Relaxed structures: I41md NbP(001) on P4132 Nb3Al2C(100)

9 cells of NbP(001) on 2 of Nb3Al2C(100), with [100] along [011]; the film is strained by +0.1% and +0.1% in the plane and +0.0% along its normal. The learned potential PET-MAD placed the film on the substrate, for up to three pairs of terminations. DFT then relaxed up to 6 Å on each side of the interface, with the rest of the substrate held and the rest of the film rigid, and the same atoms of each slab alone.

The interface (28 Al, 14 C, 87 Nb and 45 P atoms), relaxed in r2SCAN+rVV10:
174
Lattice="7.0812 7.0812 0 -7.0812 7.0812 0 0 0 40.32" pbc="T T F"
Al -4.86 9.173 7.367
Al 2.221 9.173 7.367
Nb -0.238 0.921 7.591
Nb -0.238 8.002 7.591
Nb 0.284 4.331 8.12
Nb 0.283 11.413 8.12
Al -2.228 5.972 8.176
Al 4.853 5.972 8.176
C -0.903 2.674 8.559
C -0.903 9.755 8.559
Nb -5.025 6.737 8.805
Nb 2.056 6.737 8.805
Al -4.041 4.046 8.943
Al 3.04 4.046 8.943
Nb -2.639 8.597 9.205
Nb 4.442 8.597 9.205
Nb 0.87 2.095 9.898
Nb 0.87 9.177 9.898
Al -0.485 6.569 9.997
Al -0.485 13.65 9.997
Nb -1.438 3.858 10.39
C -4.421 7.979 10.418
C 2.661 7.979 10.418
Nb -1.438 10.939 10.39
Al 1.28 4.802 10.786
Al 1.28 11.883 10.786
Nb -3.22 6.193 10.97
Nb 3.861 6.193 10.97
Nb -3.845 9.734 11.611
Nb 3.236 9.734 11.611
Al -1.275 8.349 11.782
Al 5.806 8.349 11.782
C -2.651 4.428 12.168
Nb -5.623 7.383 12.184
Nb 1.458 7.383 12.184
C -2.651 11.509 12.168
Al 0.497 3.045 12.577
Al 0.497 10.127 12.577
Nb -0.885 5.627 12.744
Nb -0.885 12.709 12.744
Nb -4.426 4.994 13.377
Nb 2.655 4.994 13.377
Al -3.042 7.58 13.558
Al 4.039 7.58 13.558
C 0.846 6.15 13.934
Nb -2.057 10.303 13.945
Nb -2.118 3.233 13.977
C -6.176 6.221 13.982
Al -4.793 9.359 14.309
Al 2.255 9.382 14.391
Nb -0.319 0.914 14.495
Nb -0.329 7.93 14.533
Nb 0.238 4.396 15.152
Nb 0.387 11.512 15.199
Al 4.865 5.808 15.255
Al -2.344 5.772 15.384
Nb 2.037 6.713 15.661
C -0.826 9.723 15.71
C -0.943 2.602 15.824
Nb -4.949 6.808 15.75
Al 3.078 4.053 16.068
Nb 4.314 8.496 16.168
Nb -2.622 8.572 16.351
Al 2.94 11.118 16.431
Nb 1.02 2.131 16.802
Nb 0.83 9.041 17.015
Al -0.322 13.551 17.001
Al -0.695 6.511 17.188
Nb -1.324 10.992 17.435
C 2.549 7.775 17.47
Nb -1.58 3.758 17.576
C -4.277 8.121 17.612
Al 1.192 4.542 17.812
Nb 3.927 6.127 17.826
Nb -3.356 6.297 18.505
Al 5.775 8.205 18.47
C -3.674 4.194 18.605
Al 1.3 11.626 18.57
Nb -3.672 10.211 18.773
Nb 3.314 9.125 18.864
Nb 1.332 6.777 19.009
Al -1.22 8.485 18.991
Nb -5.817 7.976 19.093
C 4.816 4.826 19.183
Nb 1.231 3.814 20.655
Nb 3.71 6.117 20.652
Nb -1.125 6.255 20.722
Nb -1.128 10.952 20.691
Nb -3.412 3.945 20.788
Nb 1.216 8.672 20.806
Nb -5.791 6.227 20.931
Nb -3.466 8.513 20.892
Nb -1.121 1.56 20.954
P 1.283 6.204 21.598
P 3.578 8.595 21.626
P 1.257 1.527 21.732
P 3.572 3.821 21.667
P -1.066 3.947 21.672
P -3.42 6.204 21.716
P 5.998 6.225 21.706
P -1.124 8.591 21.7
P 1.256 10.968 21.682
Nb 2.435 5.049 23.55
Nb 0.076 2.704 23.603
Nb -2.259 5.063 23.618
Nb -4.633 7.413 23.63
Nb 0.096 7.405 23.556
Nb 4.787 7.406 23.584
Nb -2.294 9.775 23.597
Nb 2.442 9.767 23.581
Nb 0.075 12.124 23.612
P -2.279 2.688 24.54
P 0.097 5.065 24.544
P 4.786 5.055 24.541
P 2.437 7.408 24.53
P 0.079 9.762 24.54
P 0.074 0.337 24.552
P 2.433 2.697 24.551
P -4.635 5.042 24.55
P -2.268 7.418 24.55
Nb 1.261 1.511 26.449
Nb -1.1 3.871 26.449
Nb 3.621 3.871 26.449
Nb -3.46 6.231 26.449
Nb 1.261 6.231 26.449
Nb 5.982 6.231 26.449
Nb -1.1 8.592 26.449
Nb 3.621 8.592 26.449
Nb 1.261 10.952 26.449
P -1.099 1.512 27.392
P -3.459 3.872 27.392
P 1.262 3.872 27.392
P -5.819 6.232 27.392
P -1.098 6.232 27.392
P 3.622 6.232 27.392
P -3.459 8.593 27.392
P 1.262 8.593 27.392
P -1.099 10.953 27.392
Nb 0.083 0.331 29.281
Nb -2.278 2.691 29.281
Nb 2.443 2.691 29.281
Nb -4.638 5.051 29.281
Nb 0.083 5.051 29.281
Nb 4.803 5.051 29.281
Nb -2.278 7.412 29.281
Nb 2.443 7.412 29.281
Nb 0.083 9.772 29.281
P 0.082 2.691 30.245
P -2.278 5.051 30.245
P 2.443 5.051 30.245
P -4.638 7.411 30.245
P 0.082 7.411 30.245
P 4.803 7.411 30.245
P -2.278 9.772 30.245
P 2.443 9.772 30.245
P 0.082 12.132 30.245
Nb -1.096 1.514 32.181
Nb -3.456 3.874 32.181
Nb 1.265 3.874 32.181
Nb -5.816 6.234 32.181
Nb -1.096 6.234 32.181
Nb 3.625 6.235 32.181
Nb -3.456 8.595 32.181
Nb 1.265 8.595 32.181
Nb -1.096 10.955 32.181
P 1.262 1.513 33.061
P -1.098 3.874 33.061
P 3.623 3.874 33.061
P -3.459 6.234 33.061
P 1.262 6.234 33.061
P 5.983 6.234 33.061
P -1.098 8.594 33.061
P 3.623 8.594 33.061
P 1.262 10.955 33.061

The strained slab of I41md NbP(001) alone (45 Nb and 45 P atoms), relaxed in r2SCAN+rVV10:
90
Lattice="7.0812 7.0812 0 -7.0812 7.0812 0 0 0 25.6" pbc="T T F"
Nb -1.143 1.504 6.655
Nb -3.504 3.865 6.655
Nb 1.216 3.863 6.653
Nb -5.864 6.224 6.655
Nb -1.145 6.223 6.653
Nb 3.575 6.222 6.656
Nb -3.504 8.583 6.653
Nb 1.214 8.583 6.655
Nb -1.145 10.942 6.655
P 1.217 1.503 7.462
P -1.144 3.864 7.462
P 3.576 3.862 7.462
P -3.504 6.224 7.463
P 1.215 6.223 7.462
P 5.937 6.223 7.46
P -1.145 8.583 7.463
P 3.576 8.584 7.46
P 1.216 10.944 7.461
Nb 0.036 2.683 9.373
Nb -2.325 5.043 9.373
Nb 2.396 5.043 9.373
Nb -4.685 7.404 9.373
Nb 0.036 7.403 9.373
Nb 4.756 7.403 9.372
Nb -2.325 9.764 9.373
Nb 2.396 9.764 9.372
Nb 0.036 12.124 9.373
P 0.036 0.322 10.332
P -2.325 2.683 10.332
P 2.396 2.683 10.332
P -4.685 5.043 10.332
P 0.036 5.043 10.333
P 4.757 5.043 10.332
P -2.325 7.404 10.333
P 2.396 7.404 10.332
P 0.036 9.764 10.332
Nb 1.216 1.503 12.234
Nb -1.144 3.863 12.234
Nb 3.576 3.863 12.234
Nb -3.505 6.223 12.234
Nb 1.216 6.223 12.234
Nb 5.937 6.223 12.234
Nb -1.144 8.584 12.234
Nb 3.576 8.584 12.234
Nb 1.216 10.944 12.234
P -1.143 1.504 13.177
P -3.504 3.864 13.177
P 1.217 3.864 13.177
P -5.864 6.225 13.177
P -1.143 6.225 13.177
P 3.578 6.225 13.177
P -3.504 8.585 13.177
P 1.217 8.585 13.177
P -1.143 10.945 13.177
Nb 0.038 0.323 15.066
Nb -2.323 2.683 15.066
Nb 2.398 2.683 15.066
Nb -4.683 5.043 15.066
Nb 0.038 5.043 15.066
Nb 4.758 5.043 15.066
Nb -2.323 7.404 15.066
Nb 2.398 7.404 15.066
Nb 0.038 9.764 15.066
P 0.038 2.683 16.029
P -2.323 5.043 16.029
P 2.398 5.043 16.029
P -4.683 7.404 16.029
P 0.038 7.404 16.029
P 4.758 7.404 16.029
P -2.323 9.764 16.029
P 2.398 9.764 16.029
P 0.038 12.124 16.029
Nb -1.141 1.506 17.965
Nb -3.501 3.866 17.965
Nb 1.22 3.866 17.965
Nb -5.861 6.227 17.965
Nb -1.141 6.227 17.965
Nb 3.58 6.227 17.965
Nb -3.501 8.587 17.965
Nb 1.22 8.587 17.965
Nb -1.141 10.947 17.965
P 1.217 1.505 18.845
P -1.143 3.866 18.845
P 3.578 3.866 18.845
P -3.504 6.226 18.845
P 1.217 6.226 18.845
P 5.938 6.226 18.845
P -1.143 8.586 18.845
P 3.578 8.586 18.845
P 1.217 10.947 18.845

The interface (28 Al, 14 C, 87 Nb and 45 P atoms), relaxed in r2SCAN+rVV10:
174
Lattice="7.0812 7.0812 0 -7.0812 7.0812 0 0 0 38.4" pbc="T T F"
Nb -3.674 9.784 6.512
Nb 3.408 9.784 6.512
Al -1.211 1.227 6.607
Al -1.211 8.309 6.607
C -2.685 4.335 7.008
C -2.685 11.416 7.008
Nb -5.634 7.479 7.19
Nb 1.447 7.479 7.19
Al 0.618 3.098 7.261
Al 0.618 10.18 7.261
Nb -1.05 5.552 7.509
Nb -1.05 12.633 7.509
Nb -4.407 5.018 8.149
Nb 2.674 5.018 8.149
Al -3.059 7.577 8.315
Al 4.022 7.577 8.315
C 0.828 6.151 8.646
C 0.828 13.232 8.646
Nb -2.078 3.198 8.798
Nb -2.078 10.279 8.798
Al 2.272 2.285 9.126
Al 2.272 9.366 9.126
Nb -0.31 0.871 9.317
Nb -0.31 7.952 9.317
Nb 0.309 4.458 9.902
Nb 0.309 11.539 9.902
Al -2.277 5.825 10.092
Al 4.804 5.825 10.092
C -0.851 2.649 10.504
Nb -5.009 6.78 10.477
Nb 2.072 6.78 10.477
C -0.85 9.731 10.504
Al -4.047 4.059 10.875
Al 3.035 4.059 10.875
Nb -2.651 8.54 11.09
Nb 4.43 8.54 11.09
Nb 0.885 2.087 11.693
Nb 0.885 9.168 11.693
Al -0.498 6.583 11.874
Al 6.583 6.583 11.874
Nb -1.454 3.857 12.261
C -4.426 7.966 12.261
C 2.655 7.966 12.261
Nb -1.454 10.938 12.261
Al 1.272 4.813 12.648
Al 1.272 11.894 12.648
Nb 3.872 6.232 12.79
Nb -3.218 6.19 12.866
Nb -3.87 9.76 13.403
Nb 3.257 9.754 13.49
Al -1.24 1.295 13.632
Al -1.261 8.328 13.69
C 4.415 4.46 13.98
Nb -5.637 7.382 14.034
Nb 1.469 7.425 14.046
C -2.641 4.467 14.102
Al 0.467 3.115 14.406
Al 0.553 10.084 14.47
Nb -0.85 12.687 14.57
Nb -0.824 5.654 14.719
Nb 2.639 5.065 15.113
Nb -4.495 4.953 15.27
Al -3.043 7.502 15.432
Al 4.092 7.621 15.376
Nb -2.114 10.245 15.646
Nb -2.036 3.33 15.896
C 0.954 6.282 15.916
C 0.741 13.197 15.896
Al 2.231 2.28 15.968
Nb -0.243 1.076 16.373
Al 2.28 9.296 16.353
Nb -0.277 7.947 16.641
Al 5.105 5.833 17.056
Nb 0.19 11.098 17.062
Nb 0.419 4.538 17.197
Al 3.229 4.113 17.437
Al -2.212 6.015 17.494
Nb 2.416 6.69 17.592
C -1.316 9.619 17.644
Nb -5.392 6.566 17.663
C -0.718 2.846 17.796
Al -4.076 4.13 17.981
Nb 4.759 8.523 17.952
Nb -3.305 8.693 17.957
Nb 0.621 1.857 19.361
Nb -1.651 4.064 19.54
Nb 5.461 6.429 19.653
Nb 0.66 6.497 19.689
Nb -1.496 8.821 19.721
Nb -3.87 6.485 19.827
Nb 2.918 8.928 19.761
Nb 0.738 11.307 19.759
Nb 2.968 4.155 19.876
P -6.305 6.604 20.473
P -1.696 1.74 20.562
P -3.965 4.144 20.648
P 0.625 4.121 20.57
P -1.59 6.446 20.65
P 3.045 6.531 20.552
P -3.976 8.864 20.565
P -1.663 11.192 20.61
P 0.711 8.886 20.7
Nb -0.471 0.591 22.446
Nb -2.822 2.933 22.513
Nb 1.875 2.944 22.486
Nb -5.202 5.338 22.494
Nb -0.473 5.28 22.528
Nb 4.23 5.315 22.502
Nb -2.833 7.668 22.524
Nb 1.897 7.663 22.527
Nb -0.487 10.038 22.564
P -0.47 2.923 23.462
P -2.844 5.303 23.469
P 1.891 5.295 23.456
P -5.204 7.679 23.453
P -0.471 7.66 23.478
P 4.261 7.659 23.459
P -2.855 10.034 23.466
P 1.892 10.042 23.471
P -0.477 12.413 23.453
Nb -1.658 1.768 25.369
Nb -4.019 4.129 25.369
Nb 0.702 4.129 25.369
Nb -6.379 6.489 25.369
Nb -1.658 6.489 25.369
Nb 3.063 6.489 25.369
Nb -4.019 8.85 25.369
Nb 0.702 8.85 25.369
Nb -1.658 11.21 25.369
P 0.703 1.77 26.312
P -1.657 4.13 26.312
P 3.064 4.13 26.312
P -4.017 6.49 26.312
P 0.703 6.49 26.312
P 5.424 6.49 26.312
P -1.657 8.851 26.312
P 3.064 8.851 26.312
P 0.703 11.211 26.312
Nb -0.476 2.949 28.201
Nb -2.836 5.309 28.201
Nb 1.884 5.309 28.201
Nb -5.197 7.67 28.201
Nb -0.476 7.67 28.201
Nb 4.245 7.67 28.201
Nb -2.836 10.03 28.201
Nb 1.884 10.03 28.201
Nb -0.476 12.39 28.201
P -0.476 0.588 29.165
P -2.837 2.949 29.165
P 1.884 2.949 29.165
P -5.197 5.309 29.165
P -0.476 5.309 29.165
P 4.245 5.309 29.165
P -2.836 7.669 29.165
P 1.884 7.669 29.165
P -0.476 10.03 29.165
Nb 0.706 1.772 31.101
Nb -1.654 4.132 31.101
Nb 3.067 4.132 31.101
Nb -4.015 6.492 31.101
Nb 0.706 6.492 31.101
Nb 5.427 6.492 31.101
Nb -1.654 8.853 31.101
Nb 3.067 8.853 31.101
Nb 0.706 11.213 31.101
P -1.657 1.771 31.98
P -4.017 4.132 31.98
P 0.704 4.132 31.98
P -6.378 6.492 31.98
P -1.657 6.492 31.98
P 3.064 6.492 31.98
P -4.017 8.852 31.98
P 0.704 8.852 31.98
P -1.657 11.213 31.98

The interface (28 Al, 14 C, 87 Nb and 45 P atoms), relaxed in r2SCAN+rVV10:
174
Lattice="7.0812 7.0812 0 -7.0812 7.0812 0 0 0 38.4" pbc="T T F"
C -2.552 4.5 6.547
C -2.552 11.582 6.547
Nb -5.492 7.45 6.571
Nb 1.589 7.45 6.571
Al 0.4 2.97 6.71
Al 0.4 10.052 6.71
Nb -0.827 5.526 6.822
Nb -0.827 12.607 6.822
Nb -4.379 4.99 7.354
Nb 2.702 4.99 7.354
Al -2.957 7.614 7.616
Al 4.124 7.614 7.616
C -6.181 6.184 8.017
C 0.901 6.184 8.017
Nb -2.094 3.253 8.183
Nb -2.094 10.335 8.183
Al 2.28 2.288 8.478
Al 2.28 9.369 8.478
Nb -0.319 0.88 8.615
Nb -0.319 7.962 8.615
Nb 0.309 4.469 9.228
Nb 0.309 11.55 9.228
Al -2.279 5.838 9.431
Al 4.802 5.838 9.431
Nb -4.982 6.764 9.821
Nb 2.099 6.764 9.821
C -0.85 2.65 9.855
C -0.85 9.731 9.855
Al -4.04 4.067 10.211
Al 3.041 4.067 10.211
Nb -2.655 8.532 10.421
Nb 4.426 8.532 10.421
Nb 0.891 2.083 11.037
Nb 0.891 9.165 11.037
Al -0.497 6.584 11.209
Al 6.585 6.584 11.209
Nb -1.454 3.857 11.595
C -4.426 7.966 11.595
C 2.655 7.966 11.595
Nb -1.454 10.938 11.595
Al 1.272 4.813 11.982
Al 1.272 11.894 11.982
Nb -3.224 6.196 12.164
Nb 3.857 6.196 12.164
Nb -3.863 9.72 12.81
Nb 3.212 9.761 12.758
Al -1.262 1.272 12.956
Al -1.262 8.341 12.972
C 4.429 4.468 13.347
Nb 1.483 7.36 13.327
C -2.698 4.491 13.373
Nb -5.596 7.405 13.443
Al 0.518 3.064 13.771
Al 0.527 10.119 13.756
Nb -0.906 5.652 13.93
Nb -0.771 12.688 14.045
Nb 2.637 4.924 14.566
Nb -4.476 5.046 14.645
Al 4.13 7.421 14.755
Al -3.031 7.64 14.837
Nb -2.032 10.238 14.927
Nb -2.105 3.233 15.003
C 0.862 6.162 15.095
Al 2.385 9.291 15.388
C 0.793 13.295 15.517
Nb -0.304 1.07 15.558
Al 2.254 2.34 15.715
Nb -0.182 8.036 15.669
Nb 0.104 4.439 16.321
Nb 0.336 11.074 16.407
Al 4.575 5.197 16.632
Nb 2.173 6.639 16.743
Al -2.18 6.171 16.776
C -1.327 2.795 16.969
Nb -4.895 6.888 17.088
Al -3.76 4.112 17.179
Nb 4.567 8.131 17.376
Al -0.388 13.359 17.51
Nb -2.408 9.091 17.587
C -0.308 9.222 17.565
Al 2.401 4.138 17.798
Nb 0.367 2.155 18.019
Nb 1.809 9.134 17.998
Al -0.18 7.147 18.165
Nb 4.581 4.872 19.481
Nb -0.086 4.807 19.619
Nb 2.157 11.855 19.584
Nb -2.461 2.495 19.671
Nb -2.546 7.143 19.651
Nb 2.21 7.125 19.742
Nb -0.201 9.557 19.739
Nb 2.298 2.341 19.825
Nb -0.12 0.144 19.862
P -2.506 4.812 20.534
P -2.475 9.542 20.547
P -0.101 2.512 20.621
P 2.262 4.76 20.588
P -4.846 7.07 20.591
P 4.576 7.201 20.551
P 2.229 9.528 20.59
P -0.164 11.909 20.569
P -0.178 7.144 20.654
Nb 1.044 1.258 22.516
Nb -1.326 3.634 22.493
Nb 3.408 3.614 22.488
Nb -3.681 5.965 22.502
Nb 1.036 5.968 22.513
Nb 5.753 5.995 22.492
Nb -1.339 8.348 22.513
Nb 3.39 8.34 22.484
Nb 1.028 10.701 22.493
P 3.396 5.977 23.447
P 1.035 8.337 23.449
P 5.754 8.347 23.445
P 3.396 10.696 23.447
P 1.039 3.615 23.459
P -1.328 5.981 23.457
P -3.687 8.336 23.452
P -1.322 10.707 23.451
P 1.032 13.057 23.454
Nb -0.146 2.44 25.355
Nb -2.506 4.801 25.355
Nb 2.215 4.801 25.355
Nb -4.867 7.161 25.355
Nb -0.146 7.161 25.355
Nb 4.575 7.161 25.355
Nb -2.506 9.521 25.355
Nb 2.215 9.521 25.355
Nb -0.146 11.882 25.355
P 2.216 2.441 26.298
P -0.145 4.802 26.298
P 4.576 4.802 26.298
P -2.505 7.162 26.298
P 2.216 7.162 26.298
P 6.936 7.162 26.298
P -0.145 9.523 26.298
P 4.576 9.523 26.298
P 2.216 11.883 26.298
Nb 1.036 3.621 28.187
Nb -1.324 5.981 28.187
Nb 3.397 5.981 28.187
Nb -3.685 8.341 28.187
Nb 1.036 8.341 28.187
Nb 5.757 8.341 28.187
Nb -1.324 10.702 28.187
Nb 3.397 10.702 28.187
Nb 1.036 13.062 28.187
P 1.036 1.26 29.151
P -1.324 3.62 29.151
P 3.396 3.62 29.151
P -3.685 5.981 29.151
P 1.036 5.981 29.151
P 5.757 5.981 29.151
P -1.324 8.341 29.151
P 3.396 8.341 29.151
P 1.036 10.702 29.151
Nb 2.218 2.443 31.087
Nb -0.142 4.804 31.087
Nb 4.579 4.804 31.087
Nb -2.502 7.164 31.087
Nb 2.218 7.164 31.087
Nb 6.939 7.164 31.087
Nb -0.142 9.525 31.087
Nb 4.579 9.525 31.087
Nb 2.218 11.885 31.087
P -0.145 2.443 31.967
P -2.505 4.803 31.967
P 2.216 4.803 31.967
P -4.865 7.164 31.967
P -0.145 7.164 31.967
P 4.576 7.164 31.967
P -2.505 9.524 31.967
P 2.216 9.524 31.967
P -0.145 11.884 31.967
